Relaxed structures from a DFT study of the aqueous equilibrium C4H5O4⁻ ⇌ C4H4O4²⁻ + H⁺; ligand, in any protonation state: succinate

They can include metastable forms and fragments. Learned potentials proposed many of the starting structures.

A dissolved species (4 C, 4 H and 4 O atoms, charge -2, singlet), relaxed in B3LYP-D4 in a continuum of water:
12
pbc="F F F"
O -0.397 2.034 -0.564
C -0.502 1.523 0.587
O -0.535 2.191 1.663
C -0.641 -0.001 0.71
C -0.159 -0.806 -0.49
C 1.336 -0.683 -0.816
O 1.7 -1.034 -1.978
O 2.124 -0.276 0.084
H -0.132 -0.32 1.632
H -1.715 -0.199 0.874
H -0.731 -0.549 -1.394
H -0.347 -1.879 -0.308

A dissolved species (4 C, 4 H and 4 O atoms, charge -2, singlet), relaxed in B3LYP-D4 in a continuum of water:
12
pbc="F F F"
O 2.313 -1.354 -0.206
C 1.1 -1.534 -0.522
O 0.559 -2.67 -0.652
C 0.229 -0.29 -0.725
C -0.23 0.281 0.621
C -1.105 1.541 0.556
O -1.555 1.968 1.661
O -1.325 2.086 -0.562
H -0.647 -0.551 -1.337
H 0.811 0.47 -1.268
H 0.644 0.533 1.245
H -0.793 -0.479 1.189

A dissolved species with 12 outer waters (4 C, 28 H and 16 O atoms, charge -2, singlet), relaxed in B3LYP-D4 in a continuum of water:
48
pbc="F F F"
O -1.792 0.221 -1.233
C -1.97 -0.255 -0.072
O -2.152 0.472 0.95
C -2.004 -1.765 0.13
C -1.387 -2.6 -0.988
C 0.101 -2.368 -1.217
O 0.552 -2.466 -2.392
O 0.834 -2.107 -0.21
H -1.536 -1.989 1.099
H -3.069 -2.034 0.24
H -1.919 -2.456 -1.938
H -1.492 -3.669 -0.729
O 1.021 -1.801 2.515
H 0.834 -1.966 1.562
H 1.682 -1.075 2.5
O 0.617 1.928 3.414
H 1.412 1.498 3.028
H -0.022 1.181 3.514
O -1.113 -0.264 3.387
H -1.566 -0.051 2.536
H -0.391 -0.882 3.117
O 3.444 -3.078 -0.445
H 3.647 -2.62 -1.282
H 2.517 -2.789 -0.284
O 2.685 0.474 2.227
H 3.627 0.512 2.445
H 2.632 0.458 1.233
O -2.209 4.664 -0.154
H -1.594 5.221 -0.655
H -1.633 4.092 0.409
O -1.026 -0.574 -3.789
H -1.376 -0.289 -2.916
H -0.44 -1.315 -3.531
O 0.386 2.014 -1.212
H -0.359 1.394 -1.367
H 0.127 2.427 -0.356
O 3.038 -1.329 -2.79
H 2.985 -0.624 -2.115
H 2.161 -1.777 -2.695
O -0.764 2.793 1.187
H -1.327 1.983 1.083
H -0.228 2.615 1.998
O 2.313 0.229 -0.443
H 1.793 -0.604 -0.363
H 1.648 0.903 -0.737
O -3.186 2.579 -1.827
H -2.841 3.304 -1.263
H -2.661 1.787 -1.573

A dissolved species with 12 outer waters (4 C, 28 H and 16 O atoms, charge -2, singlet), relaxed in B3LYP-D4 in a continuum of water:
48
pbc="F F F"
O -1.516 -0.109 -0.858
C -1.623 -0.206 0.399
O -2.136 0.699 1.127
C -1.123 -1.453 1.118
C -0.472 -2.536 0.262
C 0.865 -2.169 -0.368
O 1.084 -2.509 -1.564
O 1.728 -1.569 0.353
H -0.445 -1.112 1.913
H -1.993 -1.878 1.644
H -1.155 -2.882 -0.524
H -0.266 -3.404 0.912
O -2.424 0.157 3.866
H -1.479 0.122 4.126
H -2.38 0.328 2.897
O 1.855 1.249 0.507
H 1.484 1.423 -0.388
H 1.794 0.273 0.573
O -3.123 2.996 -0.045
H -3.157 2.707 -0.982
H -2.761 2.195 0.405
O 1.851 -1.715 3.069
H 2.799 -1.635 3.251
H 1.776 -1.667 2.081
O -2.958 1.612 -2.518
H -2.248 2.025 -3.057
H -2.476 0.986 -1.929
O 0.008 2.195 2.281
H 0.701 1.901 1.637
H -0.807 1.781 1.932
O 0.652 1.272 -2.011
H 1.288 0.614 -2.391
H -0.088 0.742 -1.643
O 0.386 0.331 4.309
H 0.331 1.038 3.623
H 0.896 -0.392 3.876
O 4.189 -0.922 -0.682
H 3.317 -1.191 -0.295
H 4.422 -0.107 -0.211
O 2.463 -0.591 -2.921
H 3.225 -0.501 -2.312
H 1.98 -1.354 -2.516
O -0.737 2.675 -3.895
H -0.619 3.621 -3.722
H -0.147 2.219 -3.243
O -1.174 -1.813 -3.064
H -1.425 -1.218 -2.327
H -0.365 -2.229 -2.696

A dissolved species with 12 outer waters (4 C, 28 H and 16 O atoms, charge -2, singlet), relaxed in B3LYP-D4 in a continuum of water:
48
pbc="F F F"
O -2.634 -0.038 0.704
C -2.154 -0.414 1.811
O -2.135 0.329 2.84
C -1.616 -1.835 1.935
C -0.878 -2.351 0.703
C 0.365 -1.56 0.311
O 0.936 -1.88 -0.775
O 0.777 -0.633 1.065
H -0.982 -1.9 2.829
H -2.492 -2.481 2.12
H -1.54 -2.383 -0.175
H -0.557 -3.392 0.871
O 2.636 -0.342 -2.194
H 2.864 0.507 -1.745
H 2.055 -0.851 -1.567
O -1.129 2.207 -1.7
H -1.797 2.531 -1.053
H -1.474 1.309 -1.927
O -0.911 2.797 2.365
H -1.341 1.942 2.595
H -0.256 2.553 1.673
O -2.97 2.669 0.368
H -2.345 2.984 1.054
H -2.953 1.688 0.51
O 3.216 2.059 -0.945
H 2.336 2.125 -0.489
H 3.223 2.786 -1.586
O -0.831 -0.254 5.101
H -0.8 0.59 5.576
H -1.344 -0.06 4.266
O 1.554 -0.806 3.725
H 1.235 -0.77 2.796
H 0.754 -0.608 4.26
O 0.788 1.96 0.269
H 0.135 2.012 -0.474
H 0.812 1.004 0.52
O -0.561 -2.119 -3.042
H -0.085 -1.446 -3.581
H -0.028 -2.163 -2.211
O -2.35 -0.256 -2.013
H -2.405 -0.37 -1.037
H -1.762 -0.974 -2.346
O 4.863 -1.777 -2.91
H 4.871 -1.764 -3.878
H 4.06 -1.256 -2.66
O 0.901 -0.054 -4.278
H 1.557 -0.07 -3.535
H 0.39 0.759 -4.142
